Relaxed structures: I41/amd YPO4(100) on P63/mmc MoSe2(0001)

1 cell of YPO4(100) on 4 of MoSe2(0001), with [001] along [1-100]; the film is strained by −3.5% and −4.8% in the plane and +2.3% along its normal. The learned potential PET-MAD placed the film on the substrate, for up to three pairs of terminations. DFT then relaxed up to 6 Å on each side of the interface, with the rest of the substrate held and the rest of the film rigid, and the same atoms of each slab alone.

The interface (16 Mo, 48 O, 12 P, 32 Se and 12 Y atoms), relaxed in r2SCAN+rVV10:
120
Lattice="0 5.733 0 -6.6199 0 0 0 0 60.48" pbc="T T F"
Se -4.96 0.955 7.444
Se -1.65 0.955 7.444
Se -6.615 3.822 7.444
Se -3.305 3.822 7.444
Mo -6.617 1.91 9.099
Mo -3.307 1.91 9.099
Mo -4.962 4.777 9.099
Mo -1.652 4.777 9.099
Se -4.962 0.954 10.748
Se -1.653 0.954 10.748
Se -6.617 3.821 10.748
Se -3.307 3.821 10.748
Se -3.31 1.911 14.033
Se 0 1.911 14.033
Se -4.965 4.777 14.033
Se -1.655 4.777 14.033
Mo -4.965 0.956 15.692
Mo -1.655 0.956 15.692
Mo -3.31 3.822 15.692
Mo 0 3.822 15.692
Se -3.31 1.911 17.351
Se 0 1.911 17.351
Se -4.965 4.777 17.351
Se -1.655 4.777 17.351
Se -4.965 0.956 20.596
Se -1.655 0.956 20.596
Se -3.31 3.822 20.596
Se 0 3.822 20.596
Mo -3.31 1.911 22.255
Mo 0 1.911 22.255
Mo -4.965 4.777 22.255
Mo -1.655 4.777 22.255
Se -4.965 0.956 23.914
Se -1.655 0.956 23.914
Se -3.31 3.822 23.914
Se 0 3.822 23.914
Se -3.322 1.972 27.168
Se -0.006 1.972 27.168
Se -4.974 4.82 27.188
Se -1.664 4.817 27.184
Mo -4.974 1.009 28.823
Mo -1.664 1.011 28.814
Mo -3.318 3.871 28.85
Mo -0.009 3.871 28.85
Se -3.313 1.947 30.473
Se -0.015 1.947 30.473
Se -4.974 4.843 30.506
Se -1.664 4.854 30.497
O -4.979 2.346 33.017
O -1.664 2.902 33.001
O -2.843 0.954 34.124
O -0.491 0.955 34.132
O -3.801 4.292 34.147
P -1.667 1.94 34.153
P -4.977 3.307 34.169
O -6.153 4.291 34.154
Y -4.977 0.501 34.283
Y -1.667 4.744 34.263
O -4.974 2.477 35.472
O -1.671 2.766 35.458
O -1.669 5.267 36.505
O -4.976 5.717 36.51
P -1.667 0.437 37.737
O -2.861 1.38 37.739
O -0.474 1.382 37.733
Y -4.977 1.939 37.735
Y -1.668 3.313 37.727
O -6.172 3.87 37.738
O -3.784 3.872 37.744
P -4.979 4.814 37.74
O -1.663 5.282 38.971
O -4.983 5.706 38.97
O -4.972 2.413 40.019
O -1.675 2.839 40.019
Y -4.978 0.461 41.25
O -0.476 1.001 41.249
P -1.668 1.944 41.25
P -4.979 3.309 41.249
O -6.17 4.253 41.248
O -3.79 4.257 41.249
Y -1.669 4.792 41.249
O -2.856 0.996 41.25
O -4.973 2.416 42.481
O -1.673 2.84 42.48
O -1.662 5.28 43.529
O -4.985 5.705 43.528
P -1.669 0.443 44.759
O -2.86 1.387 44.758
O -0.48 1.391 44.758
Y -4.979 1.926 44.759
Y -1.668 3.328 44.759
O -6.166 3.862 44.76
O -3.786 3.868 44.759
P -4.978 4.811 44.759
O -1.663 5.282 45.99
O -4.983 5.706 45.99
O -4.972 2.413 47.039
O -1.675 2.839 47.038
Y -4.98 0.447 48.283
O -2.862 1.006 48.273
O -0.475 1.008 48.264
P -1.669 1.948 48.267
P -4.978 3.305 48.267
O -6.172 4.246 48.262
O -3.786 4.248 48.271
Y -1.669 4.807 48.284
O -4.982 2.406 49.498
O -1.665 2.849 49.497
O -1.661 5.357 50.556
O -4.984 5.625 50.555
Y -4.978 1.874 51.713
Y -1.667 3.376 51.716
P -1.667 0.437 51.876
O -2.841 1.428 51.887
O -0.494 1.429 51.897
O -6.15 3.822 51.899
O -3.803 3.824 51.886
P -4.977 4.814 51.876
O -4.973 0.054 53.018
O -1.671 5.199 53.018

The strained slab of I41/amd YPO4(100) alone (48 O, 12 P and 12 Y atoms), relaxed in r2SCAN+rVV10:
72
Lattice="0 5.733 0 -6.6199 0 0 0 0 33.6" pbc="T T F"
O -4.978 2.359 6.787
O -1.666 2.942 6.788
O -2.84 0.978 7.907
O -0.494 0.978 7.912
P -1.667 1.97 7.929
P -4.977 3.332 7.928
O -6.15 4.323 7.911
O -3.804 4.323 7.907
Y -4.977 0.536 8.087
Y -1.667 4.765 8.088
O -4.974 2.519 9.249
O -1.67 2.782 9.249
O -4.977 0.01 10.306
O -1.669 5.292 10.307
P -1.667 0.463 11.537
O -2.862 1.404 11.536
O -0.473 1.407 11.531
Y -4.977 1.966 11.523
Y -1.668 3.336 11.523
O -6.172 3.895 11.531
O -3.783 3.897 11.536
P -4.979 4.839 11.537
O -1.663 5.306 12.767
O -4.983 5.73 12.766
O -4.972 2.437 13.815
O -1.675 2.862 13.815
Y -4.978 0.485 15.046
O -2.856 1.019 15.046
O -0.476 1.025 15.045
P -1.668 1.968 15.045
P -4.979 3.333 15.045
O -6.17 4.277 15.044
O -3.79 4.281 15.045
Y -1.669 4.816 15.045
O -4.972 2.439 16.277
O -1.673 2.863 16.276
O -1.662 5.303 17.325
O -4.985 5.729 17.324
P -1.668 0.467 18.555
O -2.86 1.411 18.554
O -0.48 1.414 18.554
Y -4.979 1.949 18.555
Y -1.668 3.351 18.555
O -6.166 3.886 18.556
O -3.786 3.891 18.555
P -4.978 4.835 18.555
O -1.663 5.306 19.786
O -4.983 5.73 19.785
O -4.972 2.437 20.834
O -1.675 2.862 20.834
Y -4.979 0.47 22.078
O -2.862 1.03 22.069
O -0.475 1.031 22.06
P -1.669 1.972 22.063
P -4.978 3.329 22.063
O -6.172 4.269 22.058
O -3.785 4.272 22.067
Y -1.668 4.83 22.08
O -4.981 2.43 23.294
O -1.665 2.872 23.293
O -1.661 5.38 24.352
O -4.984 5.649 24.351
Y -4.978 1.897 25.508
Y -1.667 3.4 25.512
P -1.667 0.461 25.672
O -2.841 1.451 25.682
O -0.494 1.452 25.693
O -6.15 3.846 25.695
O -3.803 3.847 25.682
P -4.977 4.838 25.672
O -4.973 0.077 26.814
O -1.671 5.223 26.814
